Relaxed structures from a DFT study of these cases:
- the reaction O-H* + butanal → O-(butanal·H)* on amorphous HfO2 with 6.7 OH per nm²
- the reaction butanal → C4H7O* + H* (as an enolate) on amorphous HfO2 with 6.7 OH per nm²
- the reaction butanal → butanal* (bound by its C and its O) on amorphous HfO2 with 6.7 OH per nm²
- butanal adsorbed on amorphous HfO2 with 6.7 OH per nm²

They can include metastable forms and reference structures, such as a clean host or a free molecule. Learned potentials proposed many of the starting structures, and made any amorphous part.

A slab (C4H22Hf28O64), relaxed in r2SCAN+rVV10 with the first 49 atoms held:
118
Lattice="11.0452 0 0 -0.3012 10.8186 0 0 0 32.5" pbc="T T F"
H 3.936 6.808 6
O 4.146 7.474 6.655
H 0.503 1.544 7.021
H 2.618 3.776 7.006
O 1.034 0.885 7.479
O 1.971 3.436 7.627
H 6.892 8.544 7.691
O 1.544 9.102 7.87
O 9.528 8.735 8.066
Hf 3.057 7.979 8.209
H 4.377 10.627 8.22
O 2.018 6.307 8.3
O 4.565 9.685 8.312
O 6.901 8.256 8.61
Hf -0.088 9.996 8.558
O 10.165 4.413 8.75
Hf 2.333 1.742 8.914
O 4.261 1.958 8.916
Hf 1.026 4.792 8.981
H 6.879 6.044 8.958
O 9.872 0.572 9.287
O 6.962 5.309 9.578
O 7.57 2.533 9.751
Hf 8.725 8.243 9.782
O 1.72 0.124 9.932
Hf 5.617 9.168 10.042
O 1.548 3.061 10.13
Hf 8.717 4.309 10.109
O 3.958 7.954 10.117
Hf 5.618 2.347 10.356
O 9.403 6.454 10.39
O 10.53 9.066 10.431
O 5.564 0.263 10.567
Hf 8.797 1.012 10.78
O 7.66 9.826 10.836
O 0.983 5.385 10.872
O 5.046 4.194 10.951
O 6.887 7.56 10.973
O 9.74 2.813 11.216
Hf 6.206 5.764 11.69
O 1.466 8.172 11.661
Hf 0.732 10.249 11.7
Hf -0.152 6.857 11.828
Hf 0.517 3.438 11.92
O 7.726 4.499 11.956
O 4.279 2.08 12.061
O 6.846 1.814 12.203
Hf 3.387 7.977 12.179
O 5.192 9.052 12.168
O 9.971 0.155 12.243
O 0.984 1.483 12.344
O 4.172 6.112 12.33
O 2.79 10.164 12.544
Hf 5.183 0.305 12.644
O 10.296 5.034 12.591
Hf 4.022 4.003 12.76
O 9.403 8.087 12.799
Hf 7.378 8.713 12.761
O 2.082 3.866 13.168
O 6.733 6.891 13.474
O 6.688 10.459 13.534
Hf 7.474 3.112 13.616
O 5.764 4.24 13.61
O 0.445 9.897 13.725
O 0.392 6.862 13.919
Hf 10.778 1.056 13.972
O 8.851 1.705 14.222
O -0.087 3.152 14.25
O 3.017 8.106 14.247
O 4.384 0.189 14.506
Hf 10.223 5.15 14.573
Hf 2.24 10.08 14.745
O 8.286 4.682 14.82
Hf 10.155 8.587 14.753
H 5.798 4.86 14.92
O 7.949 8.761 14.86
O 3.195 5.191 15.019
O 1.544 1.226 15.087
O 6.535 1.861 15.077
Hf 7.931 0.144 15.226
Hf 1.858 3.321 15.166
O 3.877 2.85 15.334
Hf 7.417 6.695 15.379
Hf 1.932 6.8 15.378
O 9.652 10.512 15.389
O 9.459 6.826 15.63
O 0.735 5.045 15.837
O 5.884 5.297 15.844
O 0.984 8.608 15.865
Hf 4.926 1.297 16.089
O 6.116 10.592 16.641
O 3.097 10.651 16.694
Hf 4.192 4.648 16.793
H 6.011 9.651 16.878
H 10.501 1.53 17.009
O 6.617 7.63 16.959
O 8.491 1.55 17.062
O 2.971 6.45 17.164
C 9.574 2.038 17.339
O 2.342 3.583 17.267
H 10.376 3.945 17.455
H 7.821 4.094 17.492
H 6.049 7.107 17.546
H 2.509 10.656 17.453
O 5.097 2.797 17.604
H 1.708 4.201 17.648
H 3.184 6.9 17.985
C 9.72 3.313 18.078
H 5.863 2.865 18.179
H 9.257 6.03 18.243
C 8.423 4.037 18.405
O 4.903 5.506 18.495
H 10.333 3.115 18.97
C 8.684 5.432 18.958
H 7.854 3.439 19.127
H 5.482 5.06 19.115
H 7.753 5.967 19.15
H 9.253 5.39 19.891

A slab (C4H22Hf28O64), relaxed in r2SCAN+rVV10 with the first 49 atoms held:
118
Lattice="11.0452 0 0 -0.3012 10.8186 0 0 0 32.5" pbc="T T F"
H 3.936 6.808 6
O 4.146 7.474 6.655
H 0.503 1.544 7.021
H 2.618 3.776 7.006
O 1.034 0.885 7.479
O 1.971 3.436 7.627
H 6.892 8.544 7.691
O 1.544 9.102 7.87
O 9.528 8.735 8.066
Hf 3.057 7.979 8.209
H 4.377 10.627 8.22
O 2.018 6.307 8.3
O 4.565 9.685 8.312
O 6.901 8.256 8.61
Hf -0.088 9.996 8.558
O 10.165 4.413 8.75
Hf 2.333 1.742 8.914
O 4.261 1.958 8.916
Hf 1.026 4.792 8.981
H 6.879 6.044 8.958
O 9.872 0.572 9.287
O 6.962 5.309 9.578
O 7.57 2.533 9.751
Hf 8.725 8.243 9.782
O 1.72 0.124 9.932
Hf 5.617 9.168 10.042
O 1.548 3.061 10.13
Hf 8.717 4.309 10.109
O 3.958 7.954 10.117
Hf 5.618 2.347 10.356
O 9.403 6.454 10.39
O 10.53 9.066 10.431
O 5.564 0.263 10.567
Hf 8.797 1.012 10.78
O 7.66 9.826 10.836
O 0.983 5.385 10.872
O 5.046 4.194 10.951
O 6.887 7.56 10.973
O 9.74 2.813 11.216
Hf 6.206 5.764 11.69
O 1.466 8.172 11.661
Hf 0.732 10.249 11.7
Hf -0.152 6.857 11.828
Hf 0.517 3.438 11.92
O 7.726 4.499 11.956
O 4.279 2.08 12.061
O 6.846 1.814 12.203
Hf 3.387 7.977 12.179
O 5.192 9.052 12.168
O 9.977 0.158 12.24
O 0.99 1.486 12.346
O 4.172 6.112 12.334
O 2.79 10.166 12.545
Hf 5.186 0.304 12.646
O 10.294 5.035 12.589
Hf 4.026 3.994 12.765
O 9.402 8.091 12.799
Hf 7.377 8.712 12.761
O 2.082 3.892 13.17
O 6.735 6.891 13.475
O 6.691 10.46 13.532
Hf 7.473 3.114 13.615
O 5.768 4.252 13.611
O 0.446 9.898 13.725
O 0.389 6.864 13.915
Hf 10.778 1.057 13.971
O 8.852 1.707 14.219
O -0.085 3.152 14.242
O 3.014 8.109 14.247
O 4.39 0.178 14.508
Hf 10.22 5.147 14.571
Hf 2.241 10.084 14.745
O 8.283 4.683 14.822
Hf 10.151 8.59 14.752
H 5.788 4.866 14.925
O 7.946 8.759 14.863
O 3.193 5.208 15.049
O 1.543 1.227 15.09
O 6.535 1.866 15.07
Hf 7.931 0.147 15.227
Hf 1.861 3.321 15.161
O 3.878 2.854 15.284
Hf 7.421 6.691 15.378
Hf 1.917 6.804 15.366
O 9.651 10.512 15.385
O 9.461 6.826 15.625
O 0.73 5.046 15.832
O 5.875 5.305 15.851
O 0.983 8.611 15.868
Hf 4.923 1.314 16.081
O 6.106 10.598 16.633
O 3.09 10.668 16.699
Hf 4.187 4.67 16.809
H 5.994 9.659 16.871
H 10.506 1.555 16.996
O 6.637 7.624 16.971
O 8.496 1.53 17.053
O 2.932 6.469 17.194
C 9.568 2.039 17.333
O 2.332 3.601 17.261
H 2.469 10.742 17.429
H 7.758 4.047 17.522
H 10.319 3.965 17.466
O 5.03 2.799 17.582
H 1.676 4.228 17.59
H 6.123 7.057 17.565
H 3.073 7.071 17.925
C 9.683 3.309 18.086
H 9.121 6.017 18.32
H 5.564 2.958 18.364
C 8.367 3.986 18.43
O 5.022 5.348 18.525
H 10.309 3.116 18.97
C 8.581 5.373 19.02
H 7.811 3.357 19.131
H 7.623 5.845 19.236
H 4.658 5.877 19.234
H 9.16 5.327 19.946

A slab (C4H22Hf28O64), relaxed in r2SCAN+rVV10 with the first 49 atoms held:
118
Lattice="11.0452 0 0 -0.3012 10.8186 0 0 0 32.5" pbc="T T F"
H 3.936 6.808 6
O 4.146 7.474 6.655
H 0.503 1.544 7.021
H 2.618 3.776 7.006
O 1.034 0.885 7.479
O 1.971 3.436 7.627
H 6.892 8.544 7.691
O 1.544 9.102 7.87
O 9.528 8.735 8.066
Hf 3.057 7.979 8.209
H 4.377 10.627 8.22
O 2.018 6.307 8.3
O 4.565 9.685 8.312
O 6.901 8.256 8.61
Hf -0.088 9.996 8.558
O 10.165 4.413 8.75
Hf 2.333 1.742 8.914
O 4.261 1.958 8.916
Hf 1.026 4.792 8.981
H 6.879 6.044 8.958
O 9.872 0.572 9.287
O 6.962 5.309 9.578
O 7.57 2.533 9.751
Hf 8.725 8.243 9.782
O 1.72 0.124 9.932
Hf 5.617 9.168 10.042
O 1.548 3.061 10.13
Hf 8.717 4.309 10.109
O 3.958 7.954 10.117
Hf 5.618 2.347 10.356
O 9.403 6.454 10.39
O 10.53 9.066 10.431
O 5.564 0.263 10.567
Hf 8.797 1.012 10.78
O 7.66 9.826 10.836
O 0.983 5.385 10.872
O 5.046 4.194 10.951
O 6.887 7.56 10.973
O 9.74 2.813 11.216
Hf 6.206 5.764 11.69
O 1.466 8.172 11.661
Hf 0.732 10.249 11.7
Hf -0.152 6.857 11.828
Hf 0.517 3.438 11.92
O 7.726 4.499 11.956
O 4.279 2.08 12.061
O 6.846 1.814 12.203
Hf 3.387 7.977 12.179
O 5.192 9.052 12.168
O 10.026 0.131 12.244
O 1.012 1.477 12.344
O 4.173 6.113 12.321
Hf 5.177 0.312 12.62
O 10.307 5.052 12.604
O 2.832 10.234 12.576
O 9.345 8.082 12.727
Hf 7.339 8.703 12.729
Hf 4.043 3.987 12.77
O 2.094 3.948 13.14
O 6.684 6.894 13.452
O 6.702 10.492 13.458
Hf 7.526 3.147 13.585
O 5.8 4.28 13.575
O 0.508 9.861 13.858
Hf 10.818 1.051 13.99
O 0.332 6.943 13.967
O 8.895 1.712 14.171
O -0.059 3.156 14.195
O 2.935 8.106 14.168
O 4.55 0.217 14.573
Hf 10.191 5.174 14.593
Hf 9.979 8.579 14.704
O 8.261 4.643 14.824
O 7.871 8.789 14.811
Hf 2.394 10.272 14.754
H 5.756 4.804 14.909
Hf 7.899 0.182 15.119
O 1.599 1.29 15.052
O 6.657 1.964 15.084
Hf 1.844 3.418 15.126
O 3.11 5.321 15.093
O 3.929 2.986 15.16
Hf 7.303 6.661 15.357
Hf 1.891 6.918 15.444
O 9.593 10.536 15.389
O 9.293 6.8 15.508
O 0.694 5.047 15.833
O 5.822 5.265 15.829
Hf 4.989 1.548 16.083
O 0.153 8.162 16.38
O 2.224 8.899 16.353
O 6.542 0.011 16.709
H 0.608 10.143 16.732
O 3.388 0.47 16.824
Hf 4.124 4.784 16.84
O 6.546 7.67 16.904
C 0.975 9.126 16.976
H 6.097 9.917 17.015
H 2.69 1.013 17.207
O 2.371 3.536 17.228
O 2.791 6.38 17.316
H 5.969 7.198 17.527
O 5.092 2.973 17.62
H 1.689 4.081 17.641
H 3.1 6.975 18.005
O 4.936 5.689 18.464
C 1.007 8.986 18.482
H 5.096 2.863 18.573
H 1.276 7.953 18.728
H 9.938 8.678 18.661
H 5.755 5.347 18.831
H 10.427 10.354 18.815
H 1.793 9.644 18.867
C 10.7 9.33 19.097
C 10.7 9.193 20.613
H -0.109 8.17 20.913
H 9.726 9.447 21.035
H 0.399 9.851 21.069

A slab (C4H22Hf28O64), relaxed in r2SCAN+rVV10 with the first 49 atoms held:
118
Lattice="11.0452 0 0 -0.3012 10.8186 0 0 0 32.5" pbc="T T F"
H 3.936 6.808 6
O 4.146 7.474 6.655
H 0.503 1.544 7.021
H 2.618 3.776 7.006
O 1.034 0.885 7.479
O 1.971 3.436 7.627
H 6.892 8.544 7.691
O 1.544 9.102 7.87
O 9.528 8.735 8.066
Hf 3.057 7.979 8.209
H 4.377 10.627 8.22
O 2.018 6.307 8.3
O 4.565 9.685 8.312
O 6.901 8.256 8.61
Hf -0.088 9.996 8.558
O 10.165 4.413 8.75
Hf 2.333 1.742 8.914
O 4.261 1.958 8.916
Hf 1.026 4.792 8.981
H 6.879 6.044 8.958
O 9.872 0.572 9.287
O 6.962 5.309 9.578
O 7.57 2.533 9.751
Hf 8.725 8.243 9.782
O 1.72 0.124 9.932
Hf 5.617 9.168 10.042
O 1.548 3.061 10.13
Hf 8.717 4.309 10.109
O 3.958 7.954 10.117
Hf 5.618 2.347 10.356
O 9.403 6.454 10.39
O 10.53 9.066 10.431
O 5.564 0.263 10.567
Hf 8.797 1.012 10.78
O 7.66 9.826 10.836
O 0.983 5.385 10.872
O 5.046 4.194 10.951
O 6.887 7.56 10.973
O 9.74 2.813 11.216
Hf 6.206 5.764 11.69
O 1.466 8.172 11.661
Hf 0.732 10.249 11.7
Hf -0.152 6.857 11.828
Hf 0.517 3.438 11.92
O 7.726 4.499 11.956
O 4.279 2.08 12.061
O 6.846 1.814 12.203
Hf 3.387 7.977 12.179
O 5.192 9.052 12.168
O 9.976 0.156 12.24
O 0.988 1.484 12.343
O 4.172 6.112 12.329
O 2.791 10.164 12.546
Hf 5.185 0.305 12.644
O 10.295 5.035 12.589
Hf 4.024 4 12.761
O 9.402 8.089 12.799
Hf 7.377 8.712 12.762
O 2.082 3.876 13.166
O 6.734 6.891 13.476
O 6.689 10.46 13.535
Hf 7.475 3.114 13.614
O 5.768 4.246 13.605
O 0.445 9.898 13.725
O 0.39 6.865 13.919
Hf 10.78 1.056 13.97
O 8.852 1.704 14.214
O -0.086 3.152 14.244
O 3.014 8.106 14.249
O 4.389 0.185 14.509
Hf 10.22 5.151 14.57
Hf 2.241 10.08 14.745
O 8.285 4.679 14.823
Hf 10.152 8.587 14.753
H 5.795 4.856 14.921
O 7.949 8.762 14.863
O 3.192 5.201 15.025
O 1.547 1.228 15.085
O 6.537 1.866 15.076
Hf 7.934 0.149 15.225
Hf 1.858 3.321 15.16
O 3.885 2.859 15.313
Hf 7.416 6.691 15.382
Hf 1.923 6.803 15.38
O 9.653 10.515 15.388
O 9.457 6.825 15.628
O 0.73 5.045 15.832
O 5.88 5.292 15.845
O 0.982 8.611 15.866
Hf 4.924 1.306 16.083
O 6.12 10.607 16.649
O 3.097 10.656 16.694
Hf 4.181 4.659 16.796
H 6.008 9.668 16.886
O 8.504 1.562 17.043
H 10.513 1.621 16.97
O 6.625 7.618 16.969
O 2.941 6.439 17.184
C 9.57 2.082 17.323
O 2.324 3.591 17.26
H 2.5 10.678 17.446
H 10.251 4.03 17.457
H 6.031 7.103 17.537
O 5.031 2.793 17.609
H 1.681 4.222 17.605
H 7.68 3.972 17.667
H 3.17 6.913 17.986
C 9.675 3.342 18.099
H 5.538 2.809 18.422
C 8.349 3.947 18.534
O 4.926 5.532 18.476
H 8.521 4.984 18.835
H 10.355 3.154 18.944
H 5.685 5.194 18.953
H 7.487 2.142 19.388
C 7.707 3.171 19.681
H 6.778 3.639 20.021
H 8.369 3.133 20.549

A slab (C4H22Hf28O64), relaxed in r2SCAN+rVV10 with the first 49 atoms held:
118
Lattice="11.0452 0 0 -0.3012 10.8186 0 0 0 32.5" pbc="T T F"
H 3.936 6.808 6
O 4.146 7.474 6.655
H 0.503 1.544 7.021
H 2.618 3.776 7.006
O 1.034 0.885 7.479
O 1.971 3.436 7.627
H 6.892 8.544 7.691
O 1.544 9.102 7.87
O 9.528 8.735 8.066
Hf 3.057 7.979 8.209
H 4.377 10.627 8.22
O 2.018 6.307 8.3
O 4.565 9.685 8.312
O 6.901 8.256 8.61
Hf -0.088 9.996 8.558
O 10.165 4.413 8.75
Hf 2.333 1.742 8.914
O 4.261 1.958 8.916
Hf 1.026 4.792 8.981
H 6.879 6.044 8.958
O 9.872 0.572 9.287
O 6.962 5.309 9.578
O 7.57 2.533 9.751
Hf 8.725 8.243 9.782
O 1.72 0.124 9.932
Hf 5.617 9.168 10.042
O 1.548 3.061 10.13
Hf 8.717 4.309 10.109
O 3.958 7.954 10.117
Hf 5.618 2.347 10.356
O 9.403 6.454 10.39
O 10.53 9.066 10.431
O 5.564 0.263 10.567
Hf 8.797 1.012 10.78
O 7.66 9.826 10.836
O 0.983 5.385 10.872
O 5.046 4.194 10.951
O 6.887 7.56 10.973
O 9.74 2.813 11.216
Hf 6.206 5.764 11.69
O 1.466 8.172 11.661
Hf 0.732 10.249 11.7
Hf -0.152 6.857 11.828
Hf 0.517 3.438 11.92
O 7.726 4.499 11.956
O 4.279 2.08 12.061
O 6.846 1.814 12.203
Hf 3.387 7.977 12.179
O 5.192 9.052 12.168
O 9.955 0.166 12.263
O 0.981 1.48 12.34
O 4.173 6.114 12.331
O 2.795 10.181 12.546
Hf 5.147 0.298 12.635
O 10.295 5.038 12.591
Hf 7.382 8.696 12.745
Hf 4.028 3.998 12.779
O 9.407 8.091 12.795
O 2.084 3.891 13.158
O 6.733 6.886 13.465
O 6.691 10.461 13.487
Hf 7.485 3.126 13.603
O 5.785 4.248 13.6
O 0.45 9.907 13.728
O 0.394 6.871 13.918
Hf 10.786 1.063 13.986
O -0.073 3.157 14.227
O 3.016 8.116 14.244
O 8.862 1.73 14.279
O 4.437 0.137 14.532
Hf 10.235 5.158 14.574
O 8.295 4.691 14.814
Hf 10.159 8.596 14.754
O 7.936 8.761 14.839
Hf 2.249 10.086 14.764
H 5.807 4.864 14.91
O 3.208 5.216 15.017
Hf 7.905 0.128 15.143
O 1.56 1.227 15.073
O 6.567 1.873 15.095
O 3.893 2.849 15.219
Hf 1.866 3.327 15.153
Hf 7.425 6.696 15.378
Hf 1.934 6.803 15.379
O 9.623 10.518 15.39
O 9.468 6.837 15.624
O 0.749 5.046 15.824
O 5.893 5.304 15.829
O 0.991 8.627 15.86
Hf 4.918 1.352 16.076
H 9.462 3.111 16.716
O 3.102 10.708 16.707
O 6.235 10.719 16.711
Hf 4.203 4.698 16.807
O 6.683 7.599 16.991
H 6.131 9.804 17.029
O 2.381 3.571 17.229
O 2.94 6.462 17.184
H 0.012 0.98 17.297
H 2.499 10.782 17.452
O 5.053 2.835 17.575
H 1.721 4.148 17.631
H 6.092 7.092 17.574
C 9.456 3.201 17.815
H 8.396 5.139 17.766
H 10.372 3.763 18.045
H 3.158 6.937 17.989
H 8.633 1.23 18.066
H 5.759 2.933 18.228
C 8.316 4.1 18.152
C 10.781 1.12 18.345
O 4.964 5.579 18.446
C 9.444 1.836 18.485
H 10.744 0.131 18.804
H 0.533 1.691 18.829
O 7.358 3.779 18.822
H 5.706 5.15 18.89
H 9.191 1.962 19.541

A slab (H14Hf28O63), relaxed in r2SCAN+rVV10 with the first 49 atoms held:
105
Lattice="11.0452 0 0 -0.3012 10.8186 0 0 0 32.5" pbc="T T F"
H 3.936 6.808 6
O 4.146 7.474 6.655
H 0.503 1.544 7.021
H 2.618 3.776 7.006
O 1.034 0.885 7.479
O 1.971 3.436 7.627
H 6.892 8.544 7.691
O 1.544 9.102 7.87
O 9.528 8.735 8.066
Hf 3.057 7.979 8.209
H 4.377 10.627 8.22
O 2.018 6.307 8.3
O 4.565 9.685 8.312
O 6.901 8.256 8.61
Hf -0.088 9.996 8.558
O 10.165 4.413 8.75
Hf 2.333 1.742 8.914
O 4.261 1.958 8.916
Hf 1.026 4.792 8.981
H 6.879 6.044 8.958
O 9.872 0.572 9.287
O 6.962 5.309 9.578
O 7.57 2.533 9.751
Hf 8.725 8.243 9.782
O 1.72 0.124 9.932
Hf 5.617 9.168 10.042
O 1.548 3.061 10.13
Hf 8.717 4.309 10.109
O 3.958 7.954 10.117
Hf 5.618 2.347 10.356
O 9.403 6.454 10.39
O 10.53 9.066 10.431
O 5.564 0.263 10.567
Hf 8.797 1.012 10.78
O 7.66 9.826 10.836
O 0.983 5.385 10.872
O 5.046 4.194 10.951
O 6.887 7.56 10.973
O 9.74 2.813 11.216
Hf 6.206 5.764 11.69
O 1.466 8.172 11.661
Hf 0.732 10.249 11.7
Hf -0.152 6.857 11.828
Hf 0.517 3.438 11.92
O 7.726 4.499 11.956
O 4.279 2.08 12.061
O 6.846 1.814 12.203
Hf 3.387 7.977 12.179
O 5.192 9.052 12.168
O 9.957 0.164 12.263
O 0.979 1.478 12.338
O 4.173 6.113 12.328
O 2.796 10.178 12.55
Hf 5.154 0.3 12.634
O 10.298 5.038 12.596
Hf 7.384 8.698 12.744
Hf 4.028 4.003 12.769
O 9.407 8.091 12.79
O 2.089 3.873 13.158
O 6.735 6.886 13.466
O 6.69 10.459 13.488
Hf 7.483 3.127 13.609
O 5.777 4.247 13.606
O 0.45 9.904 13.728
O 0.391 6.872 13.919
Hf 10.79 1.063 13.99
O -0.07 3.154 14.229
O 3.018 8.109 14.241
O 8.861 1.726 14.261
O 4.433 0.149 14.532
Hf 10.225 5.153 14.581
O 8.283 4.698 14.805
Hf 10.156 8.596 14.752
O 7.943 8.765 14.833
Hf 2.248 10.086 14.76
H 5.8 4.869 14.919
O 3.2 5.202 15.012
Hf 7.913 0.13 15.141
O 1.574 1.225 15.069
O 6.563 1.867 15.09
Hf 1.864 3.329 15.159
O 3.907 2.862 15.285
Hf 7.419 6.696 15.375
Hf 1.929 6.804 15.375
O 9.629 10.52 15.393
O 9.46 6.839 15.619
O 0.747 5.048 15.82
O 5.881 5.311 15.839
O 0.995 8.622 15.86
Hf 4.929 1.328 16.082
O 3.115 10.682 16.709
O 6.245 10.702 16.708
Hf 4.189 4.674 16.795
O 6.632 7.653 16.948
H 6.15 9.773 16.994
O 2.355 3.585 17.244
O 2.958 6.453 17.171
H 6.036 7.153 17.526
H 2.509 10.74 17.453
O 5.043 2.804 17.607
H 1.683 4.161 17.627
H 3.171 6.921 17.981
H 5.329 2.799 18.52
O 4.924 5.528 18.481
H 5.711 5.209 18.926

A slab (C4H22Hf28O64), relaxed in r2SCAN+rVV10 with the first 49 atoms held:
118
Lattice="11.0452 0 0 -0.3012 10.8186 0 0 0 32.5" pbc="T T F"
H 3.936 6.808 6
O 4.146 7.474 6.655
H 0.503 1.544 7.021
H 2.618 3.776 7.006
O 1.034 0.885 7.479
O 1.971 3.436 7.627
H 6.892 8.544 7.691
O 1.544 9.102 7.87
O 9.528 8.735 8.066
Hf 3.057 7.979 8.209
H 4.377 10.627 8.22
O 2.018 6.307 8.3
O 4.565 9.685 8.312
O 6.901 8.256 8.61
Hf -0.088 9.996 8.558
O 10.165 4.413 8.75
Hf 2.333 1.742 8.914
O 4.261 1.958 8.916
Hf 1.026 4.792 8.981
H 6.879 6.044 8.958
O 9.872 0.572 9.287
O 6.962 5.309 9.578
O 7.57 2.533 9.751
Hf 8.725 8.243 9.782
O 1.72 0.124 9.932
Hf 5.617 9.168 10.042
O 1.548 3.061 10.13
Hf 8.717 4.309 10.109
O 3.958 7.954 10.117
Hf 5.618 2.347 10.356
O 9.403 6.454 10.39
O 10.53 9.066 10.431
O 5.564 0.263 10.567
Hf 8.797 1.012 10.78
O 7.66 9.826 10.836
O 0.983 5.385 10.872
O 5.046 4.194 10.951
O 6.887 7.56 10.973
O 9.74 2.813 11.216
Hf 6.206 5.764 11.69
O 1.466 8.172 11.661
Hf 0.732 10.249 11.7
Hf -0.152 6.857 11.828
Hf 0.517 3.438 11.92
O 7.726 4.499 11.956
O 4.279 2.08 12.061
O 6.846 1.814 12.203
Hf 3.387 7.977 12.179
O 5.192 9.052 12.168
O 9.938 0.157 12.273
O 0.973 1.476 12.327
O 4.181 6.113 12.338
O 2.766 10.157 12.539
Hf 5.189 0.298 12.647
O 10.298 5.042 12.589
Hf 4.033 3.991 12.773
O 9.411 8.079 12.795
Hf 7.387 8.753 12.766
O 2.087 3.881 13.158
O 6.741 6.932 13.489
Hf 7.476 3.085 13.639
O 5.785 4.237 13.611
O 6.644 10.449 13.559
O 0.408 9.908 13.73
O 0.377 6.873 13.929
Hf 10.781 1.083 13.953
O -0.088 3.152 14.187
O 3.01 8.111 14.244
O 8.852 1.663 14.296
O 4.337 0.223 14.484
Hf 10.214 5.132 14.569
Hf 10.183 8.53 14.749
Hf 2.228 10.081 14.729
O 8.276 4.674 14.798
H 5.807 4.836 14.922
O 8.048 8.844 14.861
O 3.214 5.219 15.014
O 1.547 1.237 15.05
O 6.528 1.857 15.115
Hf 1.86 3.32 15.151
Hf 7.881 0.15 15.336
O 3.877 2.879 15.27
Hf 7.407 6.669 15.367
Hf 1.938 6.788 15.377
O 9.446 6.801 15.615
O 9.804 10.555 15.571
O 0.743 5.033 15.802
O 5.893 5.284 15.844
O 0.984 8.594 15.858
Hf 4.871 1.311 16.083
O 5.938 10.564 16.583
O 3.035 10.681 16.684
H 10.634 1.372 16.768
Hf 4.185 4.672 16.798
C 10.045 0.448 16.933
O 6.596 7.655 16.903
H 5.883 9.634 16.868
O 8.744 0.68 17.151
O 2.352 3.576 17.236
O 2.937 6.45 17.18
H 9.338 8.622 17.347
H 2.434 10.731 17.432
H 6.03 7.148 17.507
O 5.033 2.807 17.595
H 1.68 4.135 17.642
H 0.377 10.138 17.595
H 3.146 6.905 18
C 10.424 10.39 17.962
H 5.673 2.827 18.308
C 9.655 9.115 18.274
O 4.917 5.558 18.467
H 0.334 7.841 18.542
H 8.722 9.367 18.784
H 10.837 0.177 18.868
H 5.607 5.202 19.029
C 10.478 8.13 19.09
H 9.91 7.223 19.307
H 10.788 8.568 20.042

A slab (C4H22Hf28O64), relaxed in r2SCAN+rVV10 with the first 49 atoms held:
118
Lattice="11.0452 0 0 -0.3012 10.8186 0 0 0 32.5" pbc="T T F"
H 3.936 6.808 6
O 4.146 7.474 6.655
H 0.503 1.544 7.021
H 2.618 3.776 7.005
O 1.034 0.885 7.479
O 1.971 3.436 7.627
H 6.892 8.544 7.691
O 1.544 9.102 7.87
O 9.528 8.735 8.066
Hf 3.057 7.979 8.209
H 4.377 10.627 8.22
O 2.018 6.307 8.3
O 4.565 9.685 8.312
O 6.901 8.256 8.61
Hf -0.088 9.996 8.558
O 10.165 4.413 8.75
Hf 2.333 1.742 8.914
O 4.261 1.958 8.916
Hf 1.026 4.792 8.981
H 6.879 6.044 8.958
O 9.872 0.572 9.287
O 6.962 5.309 9.578
O 7.57 2.533 9.751
Hf 8.725 8.243 9.782
O 1.72 0.124 9.932
Hf 5.617 9.168 10.042
O 1.548 3.061 10.13
Hf 8.717 4.309 10.109
O 3.958 7.954 10.117
Hf 5.618 2.347 10.356
O 9.403 6.454 10.39
O 10.53 9.066 10.431
O 5.564 0.263 10.567
Hf 8.797 1.012 10.78
O 7.66 9.826 10.836
O 0.983 5.385 10.872
O 5.046 4.194 10.951
O 6.887 7.56 10.973
O 9.74 2.813 11.216
Hf 6.206 5.764 11.69
O 1.466 8.172 11.661
Hf 0.732 10.249 11.7
Hf -0.152 6.857 11.828
Hf 0.517 3.438 11.92
O 7.726 4.499 11.956
O 4.279 2.08 12.061
O 6.846 1.814 12.203
Hf 3.387 7.977 12.179
O 5.192 9.052 12.168
O 9.974 0.163 12.235
O 0.99 1.486 12.346
O 4.177 6.118 12.336
O 2.788 10.161 12.54
Hf 5.209 0.301 12.65
O 10.295 5.043 12.587
Hf 4.027 3.98 12.78
O 9.394 8.099 12.831
Hf 7.37 8.737 12.785
O 2.076 3.926 13.165
O 6.764 6.884 13.46
Hf 7.482 3.112 13.601
O 5.788 4.287 13.591
O 6.677 10.45 13.597
O 0.447 9.892 13.718
O 0.41 6.856 13.914
Hf 10.76 1.054 13.97
O 8.846 1.723 14.232
O -0.085 3.156 14.208
O 3.028 8.131 14.262
O 4.362 0.231 14.485
Hf 10.262 5.14 14.569
O 8.292 4.734 14.745
Hf 2.236 10.103 14.725
H 5.786 4.924 14.823
Hf 10.157 8.586 14.764
O 3.232 5.274 15.017
O 7.902 8.688 14.959
O 1.535 1.238 15.072
O 6.528 1.928 15.092
O 3.881 2.915 15.135
Hf 1.846 3.307 15.135
Hf 7.941 0.216 15.347
Hf 7.489 6.625 15.311
O 9.637 10.482 15.319
Hf 1.919 6.826 15.375
O 9.504 6.801 15.643
O 0.777 5.034 15.816
O 5.878 5.373 15.768
O 0.978 8.616 15.867
Hf 4.878 1.399 16.039
H 5.41 9.731 16.375
O 5.905 10.539 16.548
Hf 4.197 4.734 16.728
O 3.063 10.719 16.676
H 9.076 3.52 16.978
O 8.412 1.088 17.143
O 2.439 3.553 17.206
O 2.969 6.468 17.196
O 6.762 7.257 17.253
H 2.428 10.79 17.394
O 5.103 2.929 17.521
H 1.742 4.048 17.654
H 6.958 8.087 17.696
H 8.241 4.81 17.827
H 6.067 6.628 17.807
H 6.006 2.944 17.907
C 8.829 3.893 17.976
H 3.104 6.945 18.017
C 7.887 1.574 18.242
H 10.658 5.043 18.226
O 5.179 5.709 18.349
C 8.007 2.852 18.67
C 10.107 4.251 18.739
H 7.307 0.867 18.846
H 10.749 3.37 18.829
H 5.694 5.13 18.919
H 7.597 3.081 19.652
H 9.877 4.594 19.751
